Relaxed crystal structures

FeIn4Si5 (P63/mmc), relaxed in r2SCAN:
{"group": "P6_3/mmc", "cell": {"a": 3.831, "c": 31.09}, "sites": [["Fe", "2a", 0, 0, 0], ["In", "4f", "1/3", "2/3", 0.1259], ["In", "4f", "1/3", "2/3", 0.6977], ["Si", "2b", 0, 0, 0.25], ["Si", "4e", 0, 0, 0.0713], ["Si", "4f", "1/3", "2/3", 0.5245]]}

FeIn4Si5 (Pmm2), relaxed in r2SCAN:
{"group": "Pmm2", "cell": {"a": 3.805, "b": 3.808, "c": 112.516}, "sites": [["Fe", "1b", 0, 0.5, 0.0124], ["Fe", "1c", 0.5, 0, 0.0115], ["Fe", "1b", 0, 0.5, 0.057], ["Fe", "1c", 0.5, 0, 0.0571], ["Fe", "1b", 0, 0.5, 0.1021], ["Fe", "1c", 0.5, 0, 0.1025], ["Fe", "1b", 0, 0.5, 0.1493], ["Fe", "1c", 0.5, 0, 0.1462], ["Si", "1a", 0, 0, -0.0012], ["Si", "1d", 0.5, 0.5, -0.0012], ["Si", "1a", 0, 0, 0.0239], ["Si", "1d", 0.5, 0.5, 0.0239], ["Si", "1a", 0, 0, 0.0447], ["Si", "1d", 0.5, 0.5, 0.0447], ["Si", "1a", 0, 0, 0.0693], ["Si", "1d", 0.5, 0.5, 0.0693], ["Si", "1a", 0, 0, 0.0901], ["Si", "1d", 0.5, 0.5, 0.0901], ["Si", "1a", 0, 0, 0.1147], ["Si", "1d", 0.5, 0.5, 0.1147], ["Si", "1a", 0, 0, 0.1356], ["Si", "1d", 0.5, 0.5, 0.1355], ["Si", "1a", 0, 0, 0.162], ["Si", "1d", 0.5, 0.5, 0.1602], ["Si", "1c", 0.5, 0, 0.1769], ["Si", "1d", 0.5, 0.5, 0.1901], ["Si", "1b", 0, 0.5, 0.2024], ["Si", "1a", 0, 0, 0.2145], ["Si", "1c", 0.5, 0, 0.2267], ["Si", "1d", 0.5, 0.5, 0.2389], ["Si", "1b", 0, 0.5, 0.2511], ["Si", "1a", 0, 0, 0.2633], ["Si", "1c", 0.5, 0, 0.2755], ["Si", "1d", 0.5, 0.5, 0.2877], ["Si", "1b", 0, 0.5, 0.2999], ["Si", "1a", 0, 0, 0.3121], ["Si", "1c", 0.5, 0, 0.3243], ["Si", "1d", 0.5, 0.5, 0.3365], ["Si", "1b", 0, 0.5, 0.3487], ["Si", "1a", 0, 0, 0.3609], ["Si", "1c", 0.5, 0, 0.3731], ["Si", "1d", 0.5, 0.5, 0.3852], ["Si", "1b", 0, 0.5, 0.3975], ["Si", "1a", 0, 0, 0.4096], ["Si", "1c", 0.5, 0, 0.4219], ["Si", "1d", 0.5, 0.5, 0.434], ["Si", "1b", 0, 0.5, 0.4464], ["Si", "1a", 0, 0, 0.4583], ["In", "1c", 0.5, 0, 0.475], ["In", "1b", 0, 0.5, 0.4902], ["In", "1c", 0.5, 0, 0.5064], ["In", "1b", 0, 0.5, 0.5227], ["In", "1c", 0.5, 0, 0.5392], ["In", "1b", 0, 0.5, 0.5555], ["In", "1c", 0.5, 0, 0.5716], ["In", "1b", 0, 0.5, 0.5878], ["In", "1c", 0.5, 0, 0.6042], ["In", "1b", 0, 0.5, 0.6204], ["In", "1c", 0.5, 0, 0.6366], ["In", "1b", 0, 0.5, 0.6528], ["In", "1c", 0.5, 0, 0.6692], ["In", "1b", 0, 0.5, 0.6854], ["In", "1c", 0.5, 0, 0.7017], ["In", "1b", 0, 0.5, 0.7178], ["In", "1c", 0.5, 0, 0.7341], ["In", "1b", 0, 0.5, 0.7504], ["In", "1c", 0.5, 0, 0.7667], ["In", "1b", 0, 0.5, 0.7829], ["In", "1c", 0.5, 0, 0.7991], ["In", "1b", 0, 0.5, 0.8153], ["In", "1c", 0.5, 0, 0.8316], ["In", "1b", 0, 0.5, 0.8477], ["In", "1c", 0.5, 0, 0.864], ["In", "1b", 0, 0.5, 0.8804], ["In", "1c", 0.5, 0, 0.8967], ["In", "1b", 0, 0.5, 0.9131], ["In", "1c", 0.5, 0, 0.9289], ["In", "1b", 0, 0.5, 0.9451], ["In", "1c", 0.5, 0, 0.9613], ["In", "1b", 0, 0.5, 0.9788]]}

FeIn4Si5 (P3m1), relaxed in r2SCAN:
{"group": "P3m1", "cell": {"a": 3.821, "c": 131.85}, "sites": [["Fe", "1c", "2/3", "1/3", 0.0072], ["Fe", "1b", "1/3", "2/3", 0.0185], ["Fe", "1c", "2/3", "1/3", 0.043], ["Fe", "1b", "1/3", "2/3", 0.0536], ["Fe", "1c", "2/3", "1/3", 0.078], ["Fe", "1b", "1/3", "2/3", 0.0886], ["Fe", "1c", "2/3", "1/3", 0.1132], ["Fe", "1b", "1/3", "2/3", 0.1252], ["Si", "1b", "1/3", "2/3", 0.0011], ["Si", "1a", 0, 0, 0.0137], ["Si", "1c", "2/3", "1/3", 0.0256], ["Si", "1b", "1/3", "2/3", 0.0357], ["Si", "1a", 0, 0, 0.0482], ["Si", "1c", "2/3", "1/3", 0.0608], ["Si", "1b", "1/3", "2/3", 0.0708], ["Si", "1a", 0, 0, 0.0835], ["Si", "1c", "2/3", "1/3", 0.0959], ["Si", "1b", "1/3", "2/3", 0.106], ["Si", "1a", 0, 0, 0.1179], ["Si", "1c", "2/3", "1/3", 0.1302], ["Si", "1b", "1/3", "2/3", 0.143], ["Si", "1a", 0, 0, 0.1503], ["Si", "1a", 0, 0, 0.1681], ["Si", "1c", "2/3", "1/3", 0.1741], ["Si", "1c", "2/3", "1/3", 0.192], ["Si", "1b", "1/3", "2/3", 0.198], ["Si", "1b", "1/3", "2/3", 0.2159], ["Si", "1a", 0, 0, 0.2219], ["Si", "1a", 0, 0, 0.2398], ["Si", "1c", "2/3", "1/3", 0.2458], ["Si", "1c", "2/3", "1/3", 0.2637], ["Si", "1b", "1/3", "2/3", 0.2698], ["Si", "1b", "1/3", "2/3", 0.2876], ["Si", "1a", 0, 0, 0.2937], ["Si", "1a", 0, 0, 0.3115], ["Si", "1c", "2/3", "1/3", 0.3176], ["Si", "1c", "2/3", "1/3", 0.3355], ["Si", "1b", "1/3", "2/3", 0.3415], ["Si", "1b", "1/3", "2/3", 0.3594], ["Si", "1a", 0, 0, 0.3654], ["Si", "1a", 0, 0, 0.3833], ["Si", "1c", "2/3", "1/3", 0.3893], ["Si", "1c", "2/3", "1/3", 0.4072], ["Si", "1b", "1/3", "2/3", 0.4132], ["Si", "1b", "1/3", "2/3", 0.4311], ["Si", "1a", 0, 0, 0.4371], ["Si", "1a", 0, 0, 0.455], ["Si", "1c", "2/3", "1/3", 0.461], ["In", "1c", "2/3", "1/3", 0.4808], ["In", "1a", 0, 0, 0.4963], ["In", "1b", "1/3", "2/3", 0.5127], ["In", "1c", "2/3", "1/3", 0.5291], ["In", "1a", 0, 0, 0.5454], ["In", "1b", "1/3", "2/3", 0.562], ["In", "1c", "2/3", "1/3", 0.5783], ["In", "1a", 0, 0, 0.5947], ["In", "1b", "1/3", "2/3", 0.611], ["In", "1c", "2/3", "1/3", 0.6273], ["In", "1a", 0, 0, 0.6437], ["In", "1b", "1/3", "2/3", 0.6601], ["In", "1c", "2/3", "1/3", 0.6764], ["In", "1a", 0, 0, 0.6928], ["In", "1b", "1/3", "2/3", 0.7091], ["In", "1c", "2/3", "1/3", 0.7255], ["In", "1a", 0, 0, 0.7418], ["In", "1b", "1/3", "2/3", 0.7582], ["In", "1c", "2/3", "1/3", 0.7745], ["In", "1a", 0, 0, 0.7909], ["In", "1b", "1/3", "2/3", 0.8072], ["In", "1c", "2/3", "1/3", 0.8235], ["In", "1a", 0, 0, 0.8399], ["In", "1b", "1/3", "2/3", 0.8562], ["In", "1c", "2/3", "1/3", 0.8726], ["In", "1a", 0, 0, 0.889], ["In", "1b", "1/3", "2/3", 0.9053], ["In", "1c", "2/3", "1/3", 0.9216], ["In", "1a", 0, 0, 0.938], ["In", "1b", "1/3", "2/3", 0.9546], ["In", "1a", 0, 0, 0.9713], ["In", "1c", "2/3", "1/3", 0.9872]]}

FeIn4Si5 (C2/m), relaxed in r2SCAN:
{"group": "C2/m", "cell": {"a": 6.654, "b": 3.806, "c": 65.927, "beta": 91.26}, "sites": [["Fe", "4i", 0.0819, 0, 0.0689], ["Fe", "4i", 0.4116, 0, 0.0198], ["In", "4i", 0.0896, 0, 0.1076], ["In", "4i", 0.108, 0, 0.2051], ["In", "4i", 0.1275, 0, 0.3035], ["In", "4i", 0.213, 0, 0.7292], ["In", "4i", 0.2309, 0, 0.8278], ["In", "4i", 0.4288, 0, 0.1395], ["In", "4i", 0.4477, 0, 0.2378], ["In", "4i", 0.466, 0, 0.335], ["Si", "4i", 0.0797, 0, 0.0337], ["Si", "4i", 0.1531, 0, 0.4343], ["Si", "4i", 0.161, 0, 0.4701], ["Si", "4i", 0.1819, 0, 0.5777], ["Si", "4i", 0.1894, 0, 0.6135], ["Si", "4i", 0.2481, 0, 0.9243], ["Si", "4i", 0.2632, 0, 0.9876], ["Si", "4i", 0.4119, 0, 0.0549], ["Si", "4i", 0.4756, 0, 0.3746], ["Si", "4i", 0.4961, 0, 0.4821]]}
